Relaxed structures: amorphous Ge29Te46Se25

A learned potential made each cell by melting and quenching, and DFT then relaxed it at 0 K.

A cell of the glass, with its volume free (29 Ge, 25 Se and 46 Te atoms), relaxed in r2SCAN+rVV10:
100
Lattice="14.835 0 0 0 14.835 0 0 0 14.835" pbc="T T T"
Te 11.696 5.387 0.004
Te 6.621 2.704 0.174
Ge 9.238 3.955 0.226
Te 10.882 13.869 0.252
Ge 0.624 7.34 0.471
Te 9.923 9.151 0.54
Te 7.16 9.191 0.798
Se 0.815 4.995 0.955
Se 12.426 12.167 1.437
Se 13.622 8.313 1.621
Ge 13.452 4.419 1.678
Se 2.35 8.485 1.652
Te 13.666 1.83 1.993
Se 8.157 5.715 1.972
Te 2.381 11.868 2.055
Te 1.187 14.306 2.091
Te 9.805 2.169 2.243
Ge 10.489 6.81 2.161
Te 8.647 12.475 2.748
Te 4.441 4.526 3.018
Ge 7.649 10.133 3.244
Te 3.115 1.141 3.346
Ge 0.546 8.67 3.265
Ge 11.1 11.958 3.404
Te 5.351 14.45 3.382
Ge 8.471 3.931 3.545
Se 12.695 5.511 3.656
Te 5.029 7.149 3.74
Te 11.706 9.597 4.341
Te 14.703 11.013 4.292
Te 5.394 10.482 4.552
Te 6.2 3.344 4.725
Te 9.093 8.553 4.691
Se 0.83 6.825 4.753
Se 11.882 13.604 4.918
Se 0.716 3.43 5.015
Se 12.16 1.924 5.324
Ge 13.297 3.97 5.373
Se 8.572 0.924 5.512
Se 9.513 4.794 5.539
Ge 3.087 7.114 5.517
Ge 4.953 13.991 5.945
Se 2.939 12.72 6.172
Ge 10.116 2.643 6.296
Ge 10.018 14.081 6.372
Se 8.753 12.081 6.666
Ge 5.487 9.284 6.92
Te 3.828 5.118 7.034
Se 3.103 8.991 6.967
Te 0.125 10.627 7.117
Se 12.692 5.275 7.233
Te 4.223 1.262 7.339
Ge 1.405 2.77 7.294
Se 0.133 0.53 7.397
Ge 6.722 13.066 7.465
Ge 2.234 14.378 7.751
Te 7.062 7.462 7.909
Te 12.431 11.565 7.853
Se 11.09 14.779 8.367
Ge 14.54 4.391 8.495
Te 10.141 2.437 8.856
Te 5.766 11.037 8.865
Ge 8.343 9.719 8.96
Se 0.602 6.563 9.11
Se 9.329 5.224 9.26
Ge 2.79 5.736 9.343
Te 11.442 7.989 9.451
Te 6.984 14.724 9.459
Ge 12.731 10.187 10.023
Te 2.811 13.78 10.25
Te 0.54 10.148 10.253
Te 4.241 7.626 10.438
Ge 0.4 1.244 10.47
Se 2.767 3.678 10.506
Te 9.12 13.269 10.52
Te 13.537 3.493 10.791
Se 6.162 3.618 10.952
Te 13.406 14.1 11.023
Ge 8.426 4.382 11.212
Ge 0.678 12.609 11.206
Te 7.806 9.226 11.709
Te 11.735 6.887 11.982
Ge 1.016 4.374 12.209
Te 11.657 11.256 12.154
Te 10.003 2.54 12.44
Te 7.779 11.851 12.56
Ge 10.337 9.008 12.689
Ge 3.102 7.779 12.759
Se 7.937 5.966 12.993
Se 0.712 7.882 12.991
Ge 5.992 4.559 13.132
Te 7.901 0.945 13.226
Te 1.021 1.775 13.185
Te 4.333 10.057 13.334
Te 4.629 13.857 13.378
Se 0.732 12.409 13.571
Te 3.699 1.578 13.971
Te 3.9 5.683 14.21
Ge 2.936 12.041 14.347
Te 13.011 0.668 14.357

A cell of the glass, with its volume free (29 Ge, 25 Se and 46 Te atoms), relaxed in r2SCAN+rVV10:
100
Lattice="14.9614 0 0 0 14.9614 0 0 0 14.9614" pbc="T T T"
Ge 1.437 0.087 0.226
Te 0.646 5.29 0.382
Te 3.311 1.85 0.574
Te 4.832 4.997 0.784
Ge 10.822 4.825 0.877
Se 8.418 4.959 0.863
Ge 14.242 12.398 0.916
Te 9.624 12.718 1.068
Ge 6.741 2.076 1.402
Se 9.378 1.453 1.552
Te 6.66 9.223 1.586
Se 10.347 8.89 1.793
Ge 12.612 9.642 2.011
Te 14.592 0.235 2.116
Ge 8.788 10.601 2.237
Se 6.276 14.455 2.17
Ge 8.606 14.407 2.796
Se 13.014 11.755 3.001
Se 11.599 4.529 3.095
Se 5.488 5.757 3.144
Se 3.512 10.117 3.1
Ge 7.834 5.305 3.204
Se 1.185 10.696 3.165
Se 13.557 7.843 3.255
Se 3.116 13.637 3.433
Ge 10.2 2.656 3.526
Ge 1.328 0.042 4.133
Ge 7.125 8.7 4.127
Ge 5.003 14.81 4.207
Se 8.825 7.017 4.483
Te 4.813 2.376 4.587
Se 8.193 3.367 4.599
Se 8.274 10.793 4.559
Te 11.503 0.768 4.699
Te 2.024 2.509 4.711
Te 12.167 8.661 5.261
Ge 3.453 9.256 5.315
Se 1.693 7.637 5.361
Te 8.962 14.722 5.383
Ge 0.806 11.337 5.454
Te 14.463 4.904 5.581
Se 6.168 13.378 5.752
Te 14.852 13.776 5.98
Te 5.629 8.152 6.188
Te 12.21 3.791 6.529
Ge 14.082 9.889 6.593
Se 2.825 11.086 6.687
Te 10.555 11.251 6.723
Se 3.601 0.571 7.633
Ge 1.681 7.201 7.724
Te 11.051 5.945 7.904
Ge 5.576 14.275 7.932
Te 1.383 4.621 7.989
Te 12.963 11.792 8.013
Te 5.572 4.116 8.453
Te 7.565 0.87 8.647
Te 14.761 8.67 8.744
Te 0.172 0.903 8.817
Te 8.713 11.475 8.784
Se 11.288 14.684 8.98
Te 3.812 7.81 9.131
Te 7.789 7.768 9.307
Te 9.863 4.06 9.54
Te 5.299 12.279 9.584
Ge 9.1 13.938 9.578
Ge 3.472 5.218 9.66
Ge 2.577 0.178 9.804
Ge 7.441 5.197 9.844
Te 2.574 12.549 10.105
Te 13.576 2.56 10.391
Te 10.086 7.851 10.798
Ge 12.089 0.499 11.094
Te 4.483 1.401 11.129
Te 12.054 11.081 11.402
Te 13.766 6.031 11.476
Te 14.658 11.893 11.768
Se 8.904 13.77 11.935
Ge 9.952 5.302 12.079
Te 0.873 8.14 12.064
Te 3.283 4.366 12.223
Se 7.488 4.99 12.181
Ge 5.241 8.091 12.249
Te 9.935 1.098 12.47
Ge 13.697 14.189 12.53
Te 3.23 9.88 12.765
Te 6.98 10.101 12.905
Te 0.38 1.187 13.086
Ge 2.115 6.33 13.444
Te 9.228 8.615 13.424
Ge 4.686 0.676 13.647
Ge 13.46 5.286 13.892
Te 4.736 13.078 13.888
Se 6.878 1.527 13.96
Ge 11.429 11.179 13.994
Te 12.098 3.054 14.352
Se 12.437 13.637 14.515
Te 4.026 7.674 14.724
Te 2.081 12.55 14.735
Se 13.536 9.944 14.797
Se 11.822 6.761 14.889

A cell of the glass, with its volume free (29 Ge, 25 Se and 46 Te atoms), relaxed in r2SCAN+rVV10:
100
Lattice="14.8874 0 0 0 14.8874 0 0 0 14.8874" pbc="T T T"
Ge 10.451 10.883 0.214
Ge 2.607 7.505 0.566
Ge 13.729 0.175 0.788
Ge 5.597 3.365 0.808
Se 10.046 8.607 0.923
Se 6.261 5.633 1.021
Te 1.312 9.697 0.971
Te 12.969 11.295 0.952
Se 1.177 0.143 1.231
Se 13.405 2.495 1.207
Te 3.607 11.19 1.151
Te 8.855 12.565 1.391
Ge 11.053 2.534 1.536
Te 3.029 3.632 1.499
Te 10.052 4.947 1.537
Ge 4.098 6.061 1.989
Se 6.673 1.826 2.26
Se 6.707 9.204 2.317
Te 12.66 13.476 2.573
Ge 8.981 9.133 2.995
Te 13.208 7.868 3.143
Te 10.405 1.096 3.619
Ge 11.195 6.25 3.564
Te 9.769 11.508 3.749
Te 5.697 12.866 3.892
Te 2.949 1.955 4.047
Te 1.768 12.077 4.131
Ge 5.898 10.254 4.273
Te 5.645 2.568 4.491
Te 4.648 6.434 4.489
Ge 14.644 10.327 4.54
Te 3.513 9.035 4.584
Te 0.258 6.469 4.676
Se 9.466 7.527 4.658
Se 12.106 4.625 5.032
Se 8.179 4.313 5.068
Ge 10.258 3.142 5.201
Ge 3.725 12.837 5.618
Te 12.85 11.845 5.815
Te 13.714 0.057 6.054
Se 14.687 2.519 6.148
Se 7.093 9.68 6.17
Ge 0.192 8.545 6.336
Te 3.175 0.357 6.596
Te 7.887 13.455 6.986
Ge 2.215 5.689 7.074
Ge 4.746 9.051 7.174
Ge 8.176 4.056 7.486
Ge 0.821 14.347 7.614
Te 10.123 2.306 7.656
Te 4.915 5.901 7.678
Se 13.154 8.27 7.78
Te 4.095 11.628 7.846
Se 1.973 8.104 7.89
Ge 12.582 10.558 8.044
Te 5.745 3.215 8.124
Te 8.781 6.508 8.234
Ge 0.001 2.87 8.471
Te 10.117 10.013 8.518
Se 1.04 12.135 8.551
Te 6.621 0.132 8.873
Ge 8.939 12.235 9.019
Se 1.828 4.229 9.093
Te 12.693 3.985 9.493
Se 0.591 0.809 9.557
Te 13.694 12.001 9.9
Te 6.869 11 10.055
Se 10.337 13.87 10.122
Se 4.65 8.444 10.335
Ge 5.844 6.208 10.368
Ge 0.34 7.225 10.372
Ge 8.498 0.348 10.756
Te 9.892 6.379 10.784
Te 8.914 2.908 11.004
Se 4.019 0.885 11.195
Ge 2.849 7.196 11.405
Te 12.821 1.272 11.74
Te 14.203 4.874 11.705
Se 3.997 5.124 11.653
Te 3.493 11.734 11.653
Te 14.243 9.184 11.995
Ge 7.986 9.89 12.14
Te 7.885 7.264 12.468
Te 10.418 10.785 12.505
Te 2.315 2.136 12.621
Ge 10.891 2.709 12.791
Te 1.168 12.682 12.75
Te 7.513 13.964 12.784
Ge 5.528 0.695 13.056
Se 6.229 2.944 13.48
Te 11.907 5.105 13.488
Te 12.808 14.015 13.465
Se 4.065 7.963 13.559
Ge 4.399 10.397 13.681
Ge 2.159 14.795 13.971
Se 6.759 10.559 14.061
Te 13.664 7.852 14.369
Se 9.844 1.56 14.633
Te 0.675 5.868 14.822
Se 4.385 14.522 14.84

A cell of the glass, with its volume free (29 Ge, 25 Se and 46 Te atoms), relaxed in r2SCAN+rVV10:
100
Lattice="14.9473 0 0 0 14.9473 0 0 0 14.9473" pbc="T T T"
Ge 9.676 6.039 0.007
Te 5.96 14.403 0.245
Te 4.284 3.333 0.266
Te 2.523 13.685 0.742
Ge 10.196 2.642 0.929
Ge 13.421 5.587 0.868
Ge 14.102 14.843 1.288
Te 4.047 7.574 1.364
Te 12.475 10.374 1.36
Te 9.709 9.92 1.548
Te 0.058 12.381 1.452
Te 1.418 1.131 1.637
Se 7.883 2.33 1.597
Se 0.133 7.331 1.894
Te 10.514 13.879 2.083
Te 10.341 6.401 2.515
Se 13.514 3.917 2.747
Ge 11.143 3.928 2.817
Ge 4.334 3.624 2.868
Ge 2.211 6.659 2.966
Te 6.221 8.395 2.964
Te 12.476 0.455 3.246
Se 2.047 4.261 3.191
Te 3.134 11.509 3.218
Se 7.176 12.329 3.461
Te 4.815 1.183 3.918
Te 6.004 5.23 3.902
Ge 9.07 10.895 3.934
Ge 5.49 10.696 3.977
Ge 7.318 2.918 4.574
Se 14.581 10.59 4.675
Se 10.086 3.672 4.982
Te 11.063 12.187 4.987
Ge 1.943 10.116 5.096
Te 2.185 7.481 5.408
Te 8.218 8.926 5.393
Ge 14.495 5.286 5.529
Te 12.425 7.121 5.496
Te 8.284 0.047 5.592
Te 10.744 1.398 6.049
Te 13.679 2.67 6.293
Ge 3.915 1.419 6.381
Se 1.964 0.125 6.549
Te 5.553 10.135 6.556
Se 3.28 3.678 6.718
Se 14.098 13.444 6.73
Ge 13.908 11.058 6.911
Te 11.365 10.573 7.315
Te 2.849 11.182 7.277
Te 7.331 3.802 7.406
Ge 7.434 1.19 7.74
Te 8.032 12.197 7.938
Se 5.234 0.3 7.999
Ge 12.64 6.822 8.016
Se 14.801 5.683 8.216
Te 4.568 6.796 8.239
Ge 4.874 4.244 8.354
Te 8.798 7.824 8.532
Ge 13.274 3.777 8.551
Te 0.26 9.632 8.666
Se 11.281 5.058 8.886
Te 10.282 13.497 8.949
Ge 1.657 0.269 8.957
Te 14.007 14.603 9.026
Ge 8.107 10.174 9.587
Te 12.649 8.835 9.673
Te 8.958 0.854 9.818
Te 2.758 13.093 10.018
Te 5.584 10.023 10.175
Te 1.795 2.564 10.309
Te 4.49 3.034 10.637
Ge 5.492 7.454 10.558
Te 13.36 2.446 10.783
Te 8.005 6.634 10.909
Se 2.414 9.898 11.156
Se 6.305 14 11.397
Se 9.368 10.502 11.538
Te 13.882 5.079 11.915
Te 14.071 12.05 12.363
Se 2.598 13.576 12.646
Se 7.421 2.653 12.706
Ge 0.564 9.928 12.709
Te 4.27 6.922 12.802
Ge 8.269 8.704 12.888
Ge 3.708 9.495 13.134
Ge 4.907 13.148 13.143
Se 9.57 14.42 13.11
Ge 7.333 0.296 13.162
Se 14.254 7.955 13.155
Se 10.491 7.781 13.606
Te 11.893 11.027 13.61
Te 13.1 0.516 13.915
Se 5.431 10.932 13.942
Se 10.717 4.092 14.08
Te 0.364 4.368 14.156
Ge 1.275 7.142 14.514
Se 7.299 5.909 14.658
Se 1.932 9.947 14.692
Ge 6.814 3.583 14.81
Ge 10.731 0.44 14.929

A cell of the glass, with its volume free (29 Ge, 25 Se and 46 Te atoms), relaxed in r2SCAN+rVV10:
100
Lattice="15.0003 0 0 0 15.0003 0 0 0 15.0003" pbc="T T T"
Te 3.467 6.575 0.337
Te 9.806 4.583 0.511
Ge 0.485 14.228 0.47
Ge 11.776 0.666 0.596
Te 13.011 13.36 0.56
Se 0.268 7.42 0.835
Se 1.74 12.286 1.125
Te 9.225 0.384 1.203
Te 9.273 12.111 1.189
Te 9.215 9.167 1.328
Se 13.098 10.211 1.275
Ge 11.846 8.077 1.469
Ge 14.441 5.35 1.714
Ge 3.491 0.79 1.949
Te 0.913 1.123 2.153
Te 4.67 3.089 2.234
Te 6.828 5.869 2.383
Te 12.688 1.968 2.62
Ge 11.052 3.99 2.653
Se 1.238 4.435 3.023
Se 12.659 5.701 3.332
Te 5.376 12.035 3.277
Ge 12.641 10.957 3.453
Ge 10.325 11.93 3.575
Te 5.86 8.062 3.828
Ge 8.355 8.852 3.848
Ge 4.459 14.41 3.823
Se 0.895 8.213 4.238
Te 14.49 12.662 4.179
Te 9.504 3.095 4.521
Te 10.412 14.326 4.543
Te 6.279 1.225 4.593
Ge 7.766 5.089 4.861
Ge 1.398 5.935 4.86
Te 9.714 6.906 5.002
Se 12.12 9.221 5.012
Se 8.763 10.869 5.049
Te 4.513 10.64 5.456
Te 2.756 14.289 5.734
Ge 14.097 8.188 5.783
Te 3.658 5.593 5.965
Te 3.07 2.129 6.097
Te 14.159 5.573 6.469
Ge 11.778 14.023 6.731
Te 14.01 12.662 6.853
Te 7.1 0.511 7.146
Se 12.013 1.376 7.11
Te 6.792 4.744 7.349
Te 6.105 11.872 7.511
Se 10.796 4.578 7.61
Te 2.937 8.144 7.595
Te 0.942 2.415 7.807
Te 9.193 8.321 7.836
Se 14.383 9.138 7.927
Se 10.134 13.026 8.18
Ge 8.887 5.801 8.451
Ge 14.597 6.912 8.836
Te 2.2 10.666 9.018
Ge 5.512 1.022 9.181
Te 5.36 8.031 9.222
Ge 4.713 10.541 9.335
Se 3.467 14.715 9.401
Ge 12.155 1.292 9.47
Ge 11.582 4.883 9.818
Ge 7.838 11.545 9.804
Ge 2.429 1.833 9.906
Te 4.581 3.301 10.07
Ge 11.45 12.858 10.149
Se 9.904 1.355 10.194
Se 12.632 6.96 10.202
Se 13.333 14.336 10.195
Se 13.262 3.241 10.307
Te 1.704 6.522 10.349
Te 8.144 8.981 10.428
Se 12.103 10.615 10.36
Se 6.977 14.965 10.739
Te 9.298 5.24 11.016
Se 5.786 11.393 11.29
Ge 4.971 13.82 11.837
Te 0.768 1.753 11.945
Te 0.365 9.474 12.213
Se 10.214 13.081 12.182
Se 2.122 12.825 12.264
Ge 10.134 0.462 12.374
Se 0.424 5.459 12.359
Te 13.181 11.062 12.68
Se 11.971 1.6 13.404
Ge 1.723 14.875 13.414
Ge 14.518 7.356 13.537
Te 3.557 9.489 13.6
Te 7.967 0.876 13.738
Ge 11.795 4.765 13.675
Te 11.893 7.556 13.738
Ge 3.17 11.936 14.234
Te 4.001 0.753 14.342
Te 6.111 6.791 14.612
Te 5.614 12.799 14.586
Te 6.149 9.805 14.685
Te 3.441 3.87 14.795
Se 13.921 4.048 14.816

A cell of the glass, with its volume free (29 Ge, 25 Se and 46 Te atoms), relaxed in r2SCAN+rVV10:
100
Lattice="14.888 0 0 0 14.888 0 0 0 14.888" pbc="T T T"
Ge 6.937 7.906 0.012
Ge 5.214 4.383 0.067
Te 2.456 10.794 0.085
Te 12.573 12.273 0.118
Ge 0.247 7.361 0.343
Ge 4.555 0.743 0.532
Ge 10.762 14.174 0.522
Se 1.501 5.38 0.756
Se 9.525 9.449 0.763
Te 2.615 13.981 0.877
Se 8.685 6.018 1.038
Se 8.822 13.211 1.45
Se 11.125 3.493 1.459
Ge 12.643 5.366 1.519
Se 0.037 8.859 2.203
Te 8.272 1.709 2.277
Ge 14.835 4.48 2.332
Se 11.825 0.219 2.44
Se 5.406 4.684 2.437
Ge 7.727 4.284 2.572
Te 0.174 1.901 2.706
Ge 12.659 12.846 2.702
Te 3.405 8.144 2.794
Te 5.742 0.894 2.909
Se 11.654 6.926 3.035
Te 6.16 7.996 2.989
Se 14.853 12.759 3.585
Te 2.656 2.405 3.741
Te 6.865 10.648 3.782
Ge 13.788 7.575 3.908
Se 11.235 11.349 3.878
Te 4.388 11.817 3.961
Te 0.387 5.555 4.626
Te 8.294 5.315 4.87
Te 10.694 3.868 5.066
Te 3.058 9.659 5.097
Te 8.217 13.346 5.542
Te 9.652 8.77 5.622
Ge 10.753 12.785 5.733
Te 8.933 1.141 5.85
Te 13.952 9.303 5.888
Ge 14.437 13.447 5.865
Te 12.265 0.083 5.957
Te 3.796 4.96 6.143
Ge 2.538 1.742 6.328
Te 2.05 14.027 6.275
Te 6.299 7.127 7.102
Ge 11.644 9.302 7.138
Te 4.851 1.279 7.494
Te 13.267 6.001 7.463
Te 11.422 3.897 7.688
Ge 7.988 9.004 7.677
Te 0.565 2.713 7.767
Te 2.236 6.886 7.811
Te 14.322 11.759 7.974
Ge 4.932 3.796 8.147
Te 6.416 11.038 8.146
Te 11.158 11.706 8.112
Te 2.23 11.074 8.243
Te 9.674 1.03 8.534
Ge 4.502 8.65 8.476
Te 7.328 4.553 8.869
Ge 1.637 4.677 9.168
Te 11.698 7.573 9.161
Te 1.167 8.985 9.731
Se 8.964 8.798 9.788
Ge 0.404 13.953 9.838
Te 7.548 1.937 10.023
Se 3.674 4.018 10.187
Se 12.616 2.155 10.505
Ge 6.783 10.057 10.72
Se 4.905 8.191 10.902
Te 13.074 9.684 10.914
Te 12.851 14.511 11.006
Te 0.154 5.278 11.248
Te 4.475 12.09 11.19
Ge 5.859 5.98 11.658
Te 1.558 1.026 11.786
Ge 14.533 2.795 11.776
Te 0.125 12.041 11.845
Te 8.726 12.24 12.349
Se 8.111 7.043 12.451
Se 11.004 9.677 12.469
Se 10.613 4.369 12.59
Ge 6.179 12.605 13.02
Ge 2.523 12.733 13.17
Ge 14.546 14.494 13.258
Te 1.512 8.646 13.398
Te 6.343 0.211 13.64
Se 10.249 0.785 13.619
Se 7.025 3.42 13.693
Ge 8.649 5.14 13.697
Se 13.858 2.586 14.085
Ge 11.481 2.755 14.102
Se 4.725 6.523 14.099
Se 13.01 6.532 14.345
Se 3.463 2.798 14.732
Ge 11.898 9.43 14.738
Ge 8.474 11.392 14.821
Se 6.104 11.046 14.88
